Relaxed surfaces of SbInGa14O24 (P1)

Miller indices refer to the conventional cell with roughly a = 7.7 Å, b = 7.8 Å, c = 8.5 Å, alpha = 72.3°, beta = 75.5°, gamma = 66.9°. A slab's termination, or an adsorbate's site, needn't be the most stable one. Unless it was free, the lattice is the bulk crystal's, which may come from another functional.

A (110) slab (28 Ga, 2 In, 48 O and 2 Sb atoms), relaxed in r2SCAN with the first 32 atoms held:
80
Lattice="8.5383 0 0 -0.4699 8.5331 0 0 0 24.8295" pbc="T T F"
Ga 6.177 4.303 10.387
Ga 3.88 6.503 10.364
Ga 2.22 0.094 10.498
Ga -0.102 2.299 10.516
Ga 3.014 3.254 11.248
Ga 0.809 5.372 11.248
Sb 7.007 7.481 11.191
Ga 5.233 1.174 11.315
O 3.31 1.332 11.301
O 1.069 3.452 11.341
O 7.364 5.398 11.297
O 4.876 7.719 11.344
O 5.075 3.238 11.445
O 2.855 5.303 11.363
O 0.84 7.38 11.526
O 7.233 1.339 11.564
O 3.219 3.334 13.265
O 0.804 5.592 13.294
O 0.909 1.04 13.389
O 5.39 1.294 13.357
Ga 7.499 1.291 13.542
O 7.163 3.206 13.514
Ga 5.259 3.381 13.498
O 5.111 5.328 13.479
O 2.682 7.595 13.538
Ga 0.748 7.659 13.531
O 7.196 7.726 13.488
In 3.003 5.521 13.568
Ga 2.08 2.193 14.212
Ga 8.281 4.429 14.273
Ga 4.317 0.175 14.394
Ga 6.124 6.527 14.445
O 0.917 7.548 7.15
O 7.407 1.399 7.165
O 7.032 5.234 7.25
O 3.142 0.971 7.322
O 0.724 3.259 7.321
O 4.768 7.386 7.261
O 5.279 3.461 7.384
O 3.098 5.532 7.367
In 0.998 1.128 7.472
Ga 7.268 3.312 7.528
Ga 2.835 7.515 7.51
Ga 5.055 5.413 7.559
Ga -0.291 6.419 8.034
Ga 6.351 0.132 8.055
Ga 4.188 2.211 8.246
Ga 1.919 4.367 8.229
O 7.116 7.588 8.889
O 0.79 5.46 9.241
O 5.342 1.156 9.27
O 3.039 3.281 9.261
O 7.309 3.255 9.422
O 2.761 7.557 9.401
O 5.109 5.478 9.467
O 0.943 1.084 9.606
O 3.195 1.256 15.309
O 0.968 3.348 15.316
O 4.944 7.591 15.326
O 7.274 5.493 15.354
O 7.451 1.214 15.506
O 5.151 3.329 15.461
O 0.688 7.579 15.477
O 2.896 5.417 15.713
Ga 0.024 0.095 16.506
Ga 6.277 2.275 16.498
Ga 4.134 4.378 16.62
Ga 1.793 6.602 16.621
Ga 3.255 1.158 17.19
Ga 7.168 5.543 17.229
Ga 4.964 7.614 17.215
O 5.216 1.027 17.392
O 1.266 1.177 17.375
O 7.291 3.558 17.383
O 6.915 7.501 17.413
O 3.149 3.07 17.499
Sb 0.932 3.322 17.518
O 0.548 5.547 17.507
O 5.223 5.651 17.452
O 2.999 7.762 17.453
